Relaxed structures: P42/mnm ZnF2(101) on P3221 SiO2(10-10)

1 cell of ZnF2(101) on 1 of SiO2(10-10), with [010] along [1-210]; the film is strained by +4.1% and −4.5% in the plane and +0.3% along its normal. The learned potential PET-MAD placed the film on the substrate, for up to three pairs of terminations. DFT then relaxed up to 6 Å on each side of the interface, with the rest of the substrate held and the rest of the film rigid, and the same atoms of each slab alone.

The interface (28 F, 30 O, 15 Si and 14 Zn atoms), relaxed in r2SCAN+rVV10:
87
Lattice="4.874 0 0 0 5.3827 0 0 0 53.76" pbc="T T F"
O 4.473 4.505 7.253
Si 4.843 3.753 8.504
O 4.135 2.419 9.046
O 1.075 4.196 9.6
O 2.128 1.178 10.19
Si 3.595 1.794 10.436
Si 1.16 5.38 10.712
O 4.555 0.599 10.942
O 3.562 2.972 11.538
O 1.696 4.76 12.095
Si 2.619 3.579 12.698
O 1.676 2.396 13.263
O 3.544 4.193 13.863
O 4.529 1.19 14.431
Si 1.132 1.794 14.657
Si 3.569 0 14.957
O 2.092 0.604 15.183
O 1.107 2.984 15.752
O 4.112 4.779 16.35
Si 0.173 3.588 16.918
O 4.112 2.398 17.486
O 1.107 4.193 18.084
O 2.092 1.19 18.652
Si 3.569 1.794 18.878
Si 1.132 0 19.178
O 4.529 0.604 19.404
O 3.544 2.984 19.973
O 1.675 4.779 20.571
Si 2.61 3.588 21.139
O 1.675 2.398 21.707
O 3.544 4.193 22.305
O 4.529 1.19 22.873
Si 1.132 1.794 23.099
Si 3.567 5.382 23.401
O 2.089 0.602 23.623
O 1.117 2.992 24.19
O 4.098 4.758 24.79
Si 0.144 3.552 25.35
O 4.123 2.317 25.869
O 1.027 4.163 26.563
O 2.105 1.139 26.993
Si 3.516 1.895 27.32
Si 1.071 0.055 27.52
O 4.496 0.669 27.909
O 3.446 3.101 28.313
F 1.547 4.972 29.013
F 1.04 2.253 29.596
Zn 2.662 3.272 30.022
Zn 0.06 0.787 30.225
F 4.127 4.456 30.825
F 3.383 1.644 30.983
F 1.732 3.393 31.937
F 1.013 0.622 31.995
Zn 0.129 4.36 32.715
Zn 2.516 1.724 32.776
F 3.49 0.068 33.52
F 4.092 2.753 33.505
F 1.601 1.564 34.542
F 1.074 4.255 34.541
Zn 0.119 2.678 35.34
Zn 2.556 5.369 35.34
F 4.038 1.1 36.141
F 3.512 3.794 36.141
F 1.074 2.592 37.152
F 1.601 5.283 37.153
Zn 0.119 1.014 37.951
Zn 2.556 3.706 37.951
F 3.512 2.13 38.752
F 4.038 4.819 38.752
F 1.074 0.928 39.763
F 1.601 3.619 39.764
Zn 2.556 2.042 40.562
Zn 0.119 4.733 40.562
F 3.512 0.467 41.363
F 4.038 3.156 41.363
F 1.634 1.976 42.394
F 1.042 4.666 42.396
Zn 2.529 0.363 43.179
Zn 0.146 3.052 43.18
F 4.095 1.408 43.863
F 3.457 4.102 43.858
F 1.646 0.234 45.068
F 1.033 2.925 45.07
Zn 4.863 1.288 45.718
Zn 2.693 3.98 45.714
F 3.465 2.419 46.482
F 4.089 5.11 46.483

The strained slab of P42/mnm ZnF2(101) alone (28 F and 14 Zn atoms), relaxed in r2SCAN+rVV10:
42
Lattice="4.874 0 0 0 5.3827 0 0 0 30.24" pbc="T T F"
F 1.03 2.318 6.594
F 1.652 5.009 6.589
Zn 0.256 0.756 7.36
Zn 2.426 3.449 7.359
F 3.472 1.809 8.003
F 4.086 4.498 8.004
F 1.024 0.626 9.212
F 1.66 3.319 9.213
Zn 2.587 1.675 9.891
Zn 0.096 4.366 9.893
F 3.478 0.058 10.674
F 4.08 2.748 10.675
F 1.606 1.569 11.71
F 1.079 4.261 11.71
Zn 0.124 2.683 12.508
Zn 2.561 5.374 12.509
F 4.044 1.105 13.309
F 3.518 3.799 13.309
F 1.079 2.597 14.321
F 1.606 5.288 14.321
Zn 0.124 1.019 15.119
Zn 2.561 3.711 15.12
F 3.518 2.135 15.92
F 4.044 4.824 15.92
F 1.079 0.933 16.932
F 1.606 3.625 16.932
Zn 2.561 2.047 17.731
Zn 0.124 4.739 17.73
F 3.518 0.472 18.531
F 4.044 3.161 18.531
F 1.639 1.982 19.562
F 1.047 4.671 19.564
Zn 2.535 0.368 20.347
Zn 0.151 3.057 20.348
F 4.1 1.413 21.031
F 3.462 4.107 21.026
F 1.651 0.239 22.236
F 1.038 2.93 22.238
Zn 4.868 1.293 22.886
Zn 2.698 3.985 22.882
F 3.47 2.425 23.65
F 4.095 5.115 23.651

The interface (28 F, 30 O, 15 Si and 14 Zn atoms), relaxed in r2SCAN+rVV10:
87
Lattice="4.874 0 0 0 5.3827 0 0 0 51.84" pbc="T T F"
O 0.984 3.945 6.761
O 2.753 0.761 6.999
Si 1.468 5.165 7.55
Si 3.839 1.584 7.768
O 0.406 1.032 7.857
O 3.558 2.802 8.712
O 1.97 4.863 9.114
Si 2.636 3.586 9.81
O 1.626 2.469 10.385
O 3.572 4.16 10.996
O 4.532 1.18 11.519
Si 1.129 1.802 11.764
Si 3.569 0 12.065
O 2.092 0.604 12.291
O 1.107 2.984 12.859
O 4.112 4.779 13.457
Si 0.173 3.588 14.025
O 4.112 2.398 14.594
O 1.107 4.193 15.192
O 2.092 1.19 15.76
Si 3.569 1.794 15.986
Si 1.132 0 16.286
O 4.529 0.604 16.512
O 3.544 2.984 17.08
O 1.675 4.779 17.678
Si 2.61 3.588 18.247
O 1.675 2.398 18.815
O 3.544 4.193 19.413
O 4.529 1.19 19.981
Si 1.132 1.794 20.207
Si 3.569 0 20.507
O 2.092 0.604 20.733
O 1.107 2.984 21.301
O 4.112 4.777 21.899
Si 0.15 3.566 22.462
O 4.069 2.366 22.977
O 1.05 4.134 23.675
O 2.043 1.149 24.123
Si 3.511 1.768 24.367
Si 1.082 5.376 24.714
O 4.48 0.6 24.918
O 3.436 2.979 25.436
O 1.655 4.829 26.127
Si 2.483 3.514 26.616
O 1.544 2.449 27.31
F 3.508 4.22 27.676
F 4.004 1.563 27.991
Zn 2.323 0.895 28.541
Zn 0.21 3.062 28.685
F 1.137 4.869 29.18
F 1.493 2.111 29.859
F 4.098 3.438 30.409
F 3.595 0.687 30.498
Zn 0.214 4.992 31.25
Zn 2.719 2.237 31.386
F 1.694 3.882 32.07
F 1.183 1.123 32.17
F 3.613 2.394 33.123
F 4.141 5.086 33.124
Zn 0.221 1.28 33.922
Zn 2.659 3.972 33.922
F 1.704 0.167 34.722
F 1.178 2.856 34.723
F 4.141 1.367 35.735
F 3.613 4.058 35.734
Zn 2.659 0.253 36.533
Zn 0.221 2.944 36.533
F 1.704 1.83 37.334
F 1.178 4.519 37.334
F 3.613 0.339 38.345
F 4.141 3.03 38.346
Zn 2.659 1.916 39.144
Zn 0.221 4.607 39.144
F 1.178 0.8 39.945
F 1.704 3.494 39.944
F 3.581 1.983 40.977
F 4.173 4.673 40.976
Zn 0.195 0.904 41.761
Zn 2.686 3.597 41.762
F 1.123 2.547 42.439
F 1.76 5.242 42.445
F 4.185 1.033 43.65
F 3.573 3.724 43.652
Zn 0.358 2.67 44.295
Zn 2.529 5.361 44.3
F 1.755 1.54 45.065
F 1.13 4.23 45.064
